Relaxed structures from a DFT study of HCl adsorbed on bare Mo(110)

They can include metastable forms and reference structures, such as a clean host or a free molecule. Learned potentials proposed many of the starting structures, and made any amorphous part.

A slab (ClHMo64), relaxed in r2SCAN+rVV10 with the first 32 atoms held:
66
Lattice="10.8912 0 0 -3.6304 10.2683 0 0 0 24" pbc="T T F"
Mo 0.908 1.284 5
Mo 3.63 1.284 5
Mo 6.353 1.284 5
Mo 9.076 1.284 5
Mo 0 3.851 5
Mo 2.723 3.851 5
Mo 5.446 3.851 5
Mo 8.168 3.851 5
Mo -0.908 6.418 5
Mo 1.815 6.418 5
Mo 4.538 6.418 5
Mo 7.261 6.418 5
Mo -1.815 8.985 5
Mo 0.908 8.985 5
Mo 3.63 8.985 5
Mo 6.353 8.985 5
Mo 0 0 7.223
Mo 2.723 0 7.223
Mo 5.446 0 7.223
Mo 8.168 0 7.223
Mo -0.908 2.567 7.223
Mo 1.815 2.567 7.223
Mo 4.538 2.567 7.223
Mo 7.261 2.567 7.223
Mo -1.815 5.134 7.223
Mo 0.908 5.134 7.223
Mo 3.63 5.134 7.223
Mo 6.353 5.134 7.223
Mo -2.723 7.701 7.223
Mo 0 7.701 7.223
Mo 2.723 7.701 7.223
Mo 5.446 7.701 7.223
Mo 0.903 1.286 9.446
Mo 9.091 1.293 9.436
Mo 5.444 3.847 9.448
Mo 1.814 6.4 9.441
Mo 7.261 6.418 9.449
Mo -1.816 8.99 9.449
Mo 3.628 1.282 9.451
Mo 6.364 1.278 9.462
Mo 0 3.85 9.457
Mo 2.721 3.85 9.453
Mo 8.166 3.851 9.457
Mo -0.905 6.412 9.451
Mo 4.537 6.417 9.454
Mo 0.918 8.982 9.473
Mo 3.629 8.987 9.466
Mo 6.352 8.99 9.454
Mo 2.7 0.008 11.594
Mo 1.819 2.565 11.581
Mo 4.544 2.559 11.584
Mo 7.254 2.575 11.574
Mo 9.978 2.562 11.581
Mo -1.799 5.132 11.582
Mo 0.912 5.141 11.59
Mo 3.631 5.148 11.59
Mo 6.352 5.127 11.593
Mo 0.001 7.682 11.592
Mo 2.781 7.661 11.614
Mo 5.521 7.652 11.591
Mo 8.163 7.711 11.585
Mo 4.552 10.247 11.614
Mo 7.248 10.263 11.584
Mo 5.404 0.046 11.659
H 0.304 9.355 12.706
Cl 3.135 9.344 13.534

A slab (ClHMo64), relaxed in r2SCAN+rVV10 with the first 32 atoms held:
66
Lattice="10.8912 0 0 -3.6304 10.2683 0 0 0 24" pbc="T T F"
Mo 0.908 1.284 5
Mo 3.63 1.284 5
Mo 6.353 1.284 5
Mo 9.076 1.284 5
Mo 0 3.851 5
Mo 2.723 3.851 5
Mo 5.446 3.851 5
Mo 8.168 3.851 5
Mo -0.908 6.418 5
Mo 1.815 6.418 5
Mo 4.538 6.418 5
Mo 7.261 6.418 5
Mo -1.815 8.985 5
Mo 0.908 8.985 5
Mo 3.63 8.985 5
Mo 6.353 8.985 5
Mo 0 0 7.223
Mo 2.723 0 7.223
Mo 5.446 0 7.223
Mo 8.168 0 7.223
Mo -0.908 2.567 7.223
Mo 1.815 2.567 7.223
Mo 4.538 2.567 7.223
Mo 7.261 2.567 7.223
Mo -1.815 5.134 7.223
Mo 0.908 5.134 7.223
Mo 3.63 5.134 7.223
Mo 6.353 5.134 7.223
Mo -2.723 7.701 7.223
Mo 0 7.701 7.223
Mo 2.723 7.701 7.223
Mo 5.446 7.701 7.223
Mo 3.626 1.265 9.435
Mo 9.075 1.283 9.449
Mo 0.002 3.853 9.448
Mo 7.277 6.424 9.441
Mo 0.903 8.987 9.446
Mo 3.625 8.983 9.449
Mo 0.906 1.285 9.458
Mo 6.348 1.282 9.454
Mo 2.732 3.842 9.462
Mo 5.443 3.85 9.465
Mo 8.168 3.852 9.454
Mo -0.908 6.419 9.453
Mo 1.816 6.419 9.452
Mo 4.544 6.407 9.473
Mo -1.815 8.985 9.457
Mo 6.359 8.984 9.451
Mo 2.726 0.005 11.581
Mo 5.446 0.011 11.585
Mo 8.158 0.001 11.586
Mo 7.331 2.511 11.591
Mo -0.901 2.569 11.592
Mo 1.804 2.57 11.573
Mo 4.563 2.56 11.613
Mo 0.916 5.13 11.584
Mo 6.41 5.093 11.615
Mo 9.063 5.128 11.591
Mo 0.002 7.697 11.581
Mo 2.706 7.719 11.595
Mo 5.464 7.705 11.592
Mo 8.163 7.694 11.591
Mo -3.624 10.252 11.582
Mo 3.572 5.157 11.657
H 3.987 6.863 12.705
Cl 4.938 4.194 13.533

A slab (ClHMo64), relaxed in r2SCAN+rVV10 with the first 32 atoms held:
66
Lattice="10.8912 0 0 -3.6304 10.2683 0 0 0 24" pbc="T T F"
Mo 0.908 1.284 5
Mo 3.63 1.284 5
Mo 6.353 1.284 5
Mo 9.076 1.284 5
Mo 0 3.851 5
Mo 2.723 3.851 5
Mo 5.446 3.851 5
Mo 8.168 3.851 5
Mo -0.908 6.418 5
Mo 1.815 6.418 5
Mo 4.538 6.418 5
Mo 7.261 6.418 5
Mo -1.815 8.985 5
Mo 0.908 8.985 5
Mo 3.63 8.985 5
Mo 6.353 8.985 5
Mo 0 0 7.223
Mo 2.723 0 7.223
Mo 5.446 0 7.223
Mo 8.168 0 7.223
Mo -0.908 2.567 7.223
Mo 1.815 2.567 7.223
Mo 4.538 2.567 7.223
Mo 7.261 2.567 7.223
Mo -1.815 5.134 7.223
Mo 0.908 5.134 7.223
Mo 3.63 5.134 7.223
Mo 6.353 5.134 7.223
Mo -2.723 7.701 7.223
Mo 0 7.701 7.223
Mo 2.723 7.701 7.223
Mo 5.446 7.701 7.223
Mo 3.615 1.278 9.439
Mo 9.076 1.284 9.447
Mo 0 3.848 9.447
Mo 2.724 3.838 9.447
Mo 7.266 6.434 9.436
Mo 3.629 8.988 9.449
Mo 6.359 8.984 9.45
Mo 0.905 1.282 9.454
Mo 6.346 1.291 9.467
Mo 5.448 3.847 9.465
Mo 8.161 3.852 9.466
Mo -0.908 6.418 9.455
Mo 1.816 6.421 9.454
Mo 4.544 6.415 9.459
Mo -1.815 8.985 9.458
Mo 0.905 8.988 9.453
Mo 2.721 0.007 11.584
Mo 8.149 0.006 11.582
Mo 7.337 2.51 11.635
Mo -0.909 2.573 11.587
Mo 1.841 2.577 11.582
Mo 4.512 2.603 11.621
Mo -1.797 5.135 11.578
Mo 0.903 5.138 11.587
Mo 6.363 5.133 11.613
Mo 3.573 5.173 11.609
Mo -0.009 7.706 11.586
Mo 2.706 7.721 11.605
Mo 5.463 7.663 11.602
Mo 8.16 7.692 11.589
Mo 1.815 10.255 11.575
Mo 7.254 10.259 11.577
H 3.98 6.811 12.721
Cl 6.003 3.447 13.525

A slab (ClHMo64), relaxed in rev-vdW-DF2 with the first 32 atoms held:
66
Lattice="10.9054 0 0 -3.6351 10.2817 0 0 0 24.0312" pbc="T T F"
Mo 0.909 1.286 5.007
Mo 3.635 1.286 5.007
Mo 6.361 1.286 5.007
Mo 9.088 1.286 5.007
Mo 0 3.856 5.007
Mo 2.727 3.856 5.007
Mo 5.453 3.856 5.007
Mo 8.179 3.856 5.007
Mo -0.909 6.426 5.007
Mo 1.817 6.426 5.007
Mo 4.544 6.426 5.007
Mo 7.27 6.426 5.007
Mo -1.817 8.997 5.007
Mo 0.909 8.997 5.007
Mo 3.635 8.997 5.007
Mo 6.361 8.997 5.007
Mo 0 0 7.232
Mo 2.727 0 7.232
Mo 5.453 0 7.232
Mo 8.179 0 7.232
Mo -0.909 2.57 7.232
Mo 1.817 2.57 7.232
Mo 4.544 2.57 7.232
Mo 7.27 2.57 7.232
Mo -1.817 5.141 7.232
Mo 0.909 5.141 7.232
Mo 3.635 5.141 7.232
Mo 6.361 5.141 7.232
Mo -2.727 7.711 7.232
Mo 0 7.711 7.232
Mo 2.727 7.711 7.232
Mo 5.453 7.711 7.232
Mo 0.907 1.286 9.466
Mo 3.635 1.285 9.466
Mo 6.351 1.292 9.469
Mo 9.088 1.284 9.461
Mo 2.736 3.848 9.469
Mo -0.001 3.857 9.461
Mo 5.452 3.854 9.464
Mo 8.181 3.855 9.466
Mo -0.91 6.427 9.465
Mo 1.816 6.426 9.461
Mo 4.543 6.428 9.466
Mo 7.269 6.424 9.465
Mo -1.815 9 9.465
Mo 0.91 8.995 9.466
Mo 3.637 8.996 9.461
Mo 6.363 8.996 9.465
Mo 8.179 0 11.599
Mo -0.909 2.57 11.602
Mo 1.802 2.568 11.585
Mo 7.285 2.577 11.584
Mo -1.816 5.142 11.604
Mo 0.908 5.141 11.599
Mo 3.636 5.157 11.584
Mo 6.37 5.153 11.594
Mo -0.002 7.707 11.602
Mo 2.726 7.711 11.602
Mo 5.453 7.714 11.604
Mo 8.177 7.709 11.605
Mo -0.919 10.267 11.595
Mo 1.82 10.266 11.585
Mo 7.266 10.279 11.602
Mo 4.542 2.569 11.675
Cl 4.501 2.507 14.352
H 5.243 3.56 14.582

A slab (ClHMo64), relaxed in vdW-DF2 with the first 32 atoms held:
66
Lattice="11.1831 0 0 -3.7277 10.5435 0 0 0 24.6432" pbc="T T F"
Mo 0.932 1.318 5.134
Mo 3.727 1.318 5.134
Mo 6.523 1.318 5.134
Mo 9.319 1.318 5.134
Mo 0 3.954 5.134
Mo 2.796 3.954 5.134
Mo 5.592 3.954 5.134
Mo 8.387 3.954 5.134
Mo -0.932 6.59 5.134
Mo 1.864 6.59 5.134
Mo 4.66 6.59 5.134
Mo 7.456 6.59 5.134
Mo -1.864 9.226 5.134
Mo 0.932 9.226 5.134
Mo 3.727 9.226 5.134
Mo 6.523 9.226 5.134
Mo 0 0 7.417
Mo 2.796 0 7.417
Mo 5.592 0 7.417
Mo 8.387 0 7.417
Mo -0.932 2.636 7.417
Mo 1.864 2.636 7.417
Mo 4.66 2.636 7.417
Mo 7.456 2.636 7.417
Mo -1.864 5.272 7.417
Mo 0.932 5.272 7.417
Mo 3.727 5.272 7.417
Mo 6.523 5.272 7.417
Mo -2.796 7.907 7.417
Mo 0 7.907 7.417
Mo 2.796 7.907 7.417
Mo 5.592 7.907 7.417
Mo 0.93 1.319 9.71
Mo 3.729 1.32 9.714
Mo 6.515 1.323 9.713
Mo 9.32 1.316 9.706
Mo 2.804 3.948 9.713
Mo -0.001 3.955 9.706
Mo 5.589 3.951 9.712
Mo 8.389 3.953 9.71
Mo -0.933 6.591 9.71
Mo 1.862 6.59 9.706
Mo 4.659 6.591 9.71
Mo 7.454 6.587 9.71
Mo -1.861 9.229 9.71
Mo 0.933 9.224 9.71
Mo 3.73 9.225 9.706
Mo 6.525 9.225 9.71
Mo 8.388 -0.001 11.896
Mo -0.932 2.636 11.899
Mo 1.849 2.633 11.882
Mo 7.471 2.642 11.881
Mo -1.862 5.274 11.9
Mo 0.931 5.273 11.896
Mo 3.728 5.288 11.881
Mo 6.532 5.284 11.892
Mo -0.002 7.904 11.899
Mo 2.796 7.908 11.899
Mo 5.593 7.91 11.9
Mo 8.386 7.906 11.902
Mo -0.94 10.531 11.893
Mo 1.866 10.529 11.882
Mo 7.453 10.541 11.899
Mo 4.66 2.636 11.959
Cl 4.625 2.587 14.941
H 5.361 3.627 15.187

A slab (ClHMo64), relaxed in RPBE with the first 32 atoms held:
66
Lattice="10.9969 0 0 -3.6656 10.3679 0 0 0 24.2328" pbc="T T F"
Mo 0.917 1.297 5.049
Mo 3.665 1.297 5.049
Mo 6.415 1.297 5.049
Mo 9.164 1.297 5.049
Mo 0 3.888 5.049
Mo 2.749 3.888 5.049
Mo 5.499 3.888 5.049
Mo 8.247 3.888 5.049
Mo -0.917 6.48 5.049
Mo 1.833 6.48 5.049
Mo 4.582 6.48 5.049
Mo 7.331 6.48 5.049
Mo -1.833 9.072 5.049
Mo 0.917 9.072 5.049
Mo 3.665 9.072 5.049
Mo 6.415 9.072 5.049
Mo 0 0 7.293
Mo 2.749 0 7.293
Mo 5.499 0 7.293
Mo 8.247 0 7.293
Mo -0.917 2.592 7.293
Mo 1.833 2.592 7.293
Mo 4.582 2.592 7.293
Mo 7.331 2.592 7.293
Mo -1.833 5.184 7.293
Mo 0.917 5.184 7.293
Mo 3.665 5.184 7.293
Mo 6.415 5.184 7.293
Mo -2.749 7.776 7.293
Mo 0 7.776 7.293
Mo 2.749 7.776 7.293
Mo 5.499 7.776 7.293
Mo 0.916 1.296 9.548
Mo 3.664 1.294 9.545
Mo 6.415 1.296 9.549
Mo 9.164 1.296 9.549
Mo 0 3.888 9.549
Mo 2.749 3.888 9.549
Mo 5.498 3.888 9.549
Mo 8.247 3.888 9.549
Mo -0.916 6.48 9.548
Mo 1.833 6.48 9.549
Mo 4.582 6.48 9.549
Mo 7.333 6.482 9.545
Mo -1.833 9.072 9.548
Mo 0.916 9.072 9.548
Mo 3.666 9.072 9.549
Mo 6.415 9.072 9.548
Mo 0 0 11.692
Mo 2.75 0.001 11.691
Mo 5.499 0.001 11.693
Mo 8.247 0 11.693
Mo -0.917 2.592 11.693
Mo 1.834 2.592 11.694
Mo 4.581 2.591 11.693
Mo 7.33 2.593 11.697
Mo 0.917 5.184 11.693
Mo 3.667 5.183 11.697
Mo 6.415 5.185 11.693
Mo 9.163 5.183 11.694
Mo 0 7.776 11.692
Mo 2.749 7.776 11.693
Mo 5.498 7.774 11.694
Mo 8.247 7.775 11.691
H 5.458 3.919 14.473
Cl 5.462 3.928 15.781

A slab (ClHMo64), relaxed in rev-vdW-DF2 with the first 32 atoms held:
66
Lattice="10.9054 0 0 -3.6351 10.2817 0 0 0 24.0312" pbc="T T F"
Mo 0.909 1.286 5.007
Mo 3.635 1.286 5.007
Mo 6.361 1.286 5.007
Mo 9.088 1.286 5.007
Mo 0 3.856 5.007
Mo 2.727 3.856 5.007
Mo 5.453 3.856 5.007
Mo 8.179 3.856 5.007
Mo -0.909 6.426 5.007
Mo 1.817 6.426 5.007
Mo 4.544 6.426 5.007
Mo 7.27 6.426 5.007
Mo -1.817 8.997 5.007
Mo 0.909 8.997 5.007
Mo 3.635 8.997 5.007
Mo 6.361 8.997 5.007
Mo 0 0 7.232
Mo 2.727 0 7.232
Mo 5.453 0 7.232
Mo 8.179 0 7.232
Mo -0.909 2.57 7.232
Mo 1.817 2.57 7.232
Mo 4.544 2.57 7.232
Mo 7.27 2.57 7.232
Mo -1.817 5.141 7.232
Mo 0.909 5.141 7.232
Mo 3.635 5.141 7.232
Mo 6.361 5.141 7.232
Mo -2.727 7.711 7.232
Mo 0 7.711 7.232
Mo 2.727 7.711 7.232
Mo 5.453 7.711 7.232
Mo 3.619 1.281 9.449
Mo 7.274 6.443 9.447
Mo 0.907 1.284 9.465
Mo 6.353 1.294 9.478
Mo 9.087 1.285 9.457
Mo 2.728 3.842 9.456
Mo 0 3.853 9.458
Mo 5.455 3.852 9.474
Mo 8.171 3.857 9.478
Mo -0.91 6.426 9.465
Mo 1.818 6.43 9.464
Mo 4.55 6.424 9.469
Mo -1.817 8.996 9.469
Mo 0.906 9 9.463
Mo 3.633 8.999 9.46
Mo 6.368 8.996 9.459
Mo 2.727 0.005 11.598
Mo 8.164 0.002 11.595
Mo 7.352 2.51 11.646
Mo -0.907 2.576 11.602
Mo 1.841 2.58 11.596
Mo 4.518 2.611 11.634
Mo -1.801 5.145 11.591
Mo 0.903 5.144 11.601
Mo 6.367 5.138 11.624
Mo 3.577 5.179 11.616
Mo -0.009 7.716 11.601
Mo 2.702 7.738 11.618
Mo 5.47 7.673 11.616
Mo 8.171 7.702 11.603
Mo 1.813 10.27 11.589
Mo 7.261 10.275 11.59
H 3.982 6.824 12.739
Cl 6.024 3.442 13.541

A slab (ClHMo64), relaxed in vdW-DF2 with the first 32 atoms held:
66
Lattice="11.1831 0 0 -3.7277 10.5435 0 0 0 24.6432" pbc="T T F"
Mo 0.932 1.318 5.134
Mo 3.727 1.318 5.134
Mo 6.523 1.318 5.134
Mo 9.319 1.318 5.134
Mo 0 3.954 5.134
Mo 2.796 3.954 5.134
Mo 5.592 3.954 5.134
Mo 8.387 3.954 5.134
Mo -0.932 6.59 5.134
Mo 1.864 6.59 5.134
Mo 4.66 6.59 5.134
Mo 7.456 6.59 5.134
Mo -1.864 9.226 5.134
Mo 0.932 9.226 5.134
Mo 3.727 9.226 5.134
Mo 6.523 9.226 5.134
Mo 0 0 7.417
Mo 2.796 0 7.417
Mo 5.592 0 7.417
Mo 8.387 0 7.417
Mo -0.932 2.636 7.417
Mo 1.864 2.636 7.417
Mo 4.66 2.636 7.417
Mo 7.456 2.636 7.417
Mo -1.864 5.272 7.417
Mo 0.932 5.272 7.417
Mo 3.727 5.272 7.417
Mo 6.523 5.272 7.417
Mo -2.796 7.907 7.417
Mo 0 7.907 7.417
Mo 2.796 7.907 7.417
Mo 5.592 7.907 7.417
Mo 0.93 1.316 9.709
Mo 3.713 1.318 9.698
Mo 6.516 1.328 9.726
Mo 9.32 1.317 9.697
Mo 0.002 3.95 9.702
Mo 2.798 3.941 9.698
Mo 5.596 3.949 9.729
Mo 8.379 3.953 9.723
Mo -0.934 6.59 9.711
Mo 1.864 6.595 9.708
Mo 4.666 6.587 9.713
Mo 7.458 6.604 9.694
Mo -1.862 9.226 9.714
Mo 0.929 9.23 9.705
Mo 3.728 9.227 9.705
Mo 6.53 9.222 9.706
Mo 2.798 -0.001 11.896
Mo 8.375 0.007 11.889
Mo -0.933 2.642 11.898
Mo 1.896 2.643 11.895
Mo 7.556 2.558 11.949
Mo 4.611 2.689 11.938
Mo -1.845 5.283 11.884
Mo 0.93 5.27 11.896
Mo 3.665 5.309 11.914
Mo 6.538 5.282 11.925
Mo -0.006 7.911 11.898
Mo 2.764 7.942 11.913
Mo 5.621 7.856 11.916
Mo 8.379 7.903 11.902
Mo 1.856 10.521 11.88
Mo 7.442 10.539 11.886
H 4.062 7.007 13.028
Cl 6.214 3.495 13.938

A slab (ClHMo64), relaxed in RPBE with the first 32 atoms held:
66
Lattice="10.9969 0 0 -3.6656 10.3679 0 0 0 24.2328" pbc="T T F"
Mo 0.917 1.297 5.049
Mo 3.665 1.297 5.049
Mo 6.415 1.297 5.049
Mo 9.164 1.297 5.049
Mo 0 3.888 5.049
Mo 2.749 3.888 5.049
Mo 5.499 3.888 5.049
Mo 8.247 3.888 5.049
Mo -0.917 6.48 5.049
Mo 1.833 6.48 5.049
Mo 4.582 6.48 5.049
Mo 7.331 6.48 5.049
Mo -1.833 9.072 5.049
Mo 0.917 9.072 5.049
Mo 3.665 9.072 5.049
Mo 6.415 9.072 5.049
Mo 0 0 7.293
Mo 2.749 0 7.293
Mo 5.499 0 7.293
Mo 8.247 0 7.293
Mo -0.917 2.592 7.293
Mo 1.833 2.592 7.293
Mo 4.582 2.592 7.293
Mo 7.331 2.592 7.293
Mo -1.833 5.184 7.293
Mo 0.917 5.184 7.293
Mo 3.665 5.184 7.293
Mo 6.415 5.184 7.293
Mo -2.749 7.776 7.293
Mo 0 7.776 7.293
Mo 2.749 7.776 7.293
Mo 5.499 7.776 7.293
Mo 0.914 1.295 9.548
Mo 3.65 1.291 9.534
Mo 9.162 1.297 9.541
Mo 0 3.885 9.541
Mo 2.751 3.874 9.539
Mo -0.917 6.48 9.548
Mo 1.833 6.484 9.547
Mo 7.335 6.496 9.532
Mo 0.915 9.075 9.546
Mo 3.664 9.075 9.542
Mo 6.421 9.071 9.543
Mo 6.407 1.304 9.561
Mo 5.502 3.884 9.56
Mo 8.24 3.889 9.56
Mo 4.589 6.478 9.551
Mo -1.832 9.072 9.552
Mo 2.748 0.004 11.691
Mo 8.231 0.005 11.688
Mo 7.409 2.534 11.745
Mo -0.918 2.598 11.694
Mo 1.858 2.602 11.689
Mo 4.559 2.635 11.73
Mo -1.814 5.188 11.684
Mo 0.912 5.188 11.693
Mo 3.611 5.224 11.711
Mo 6.421 5.177 11.721
Mo 5.515 7.737 11.71
Mo -0.007 7.78 11.694
Mo 2.729 7.797 11.712
Mo 8.239 7.767 11.697
Mo 1.83 10.352 11.681
Mo 7.322 10.361 11.683
H 4.011 6.885 12.832
Cl 6.09 3.455 13.685
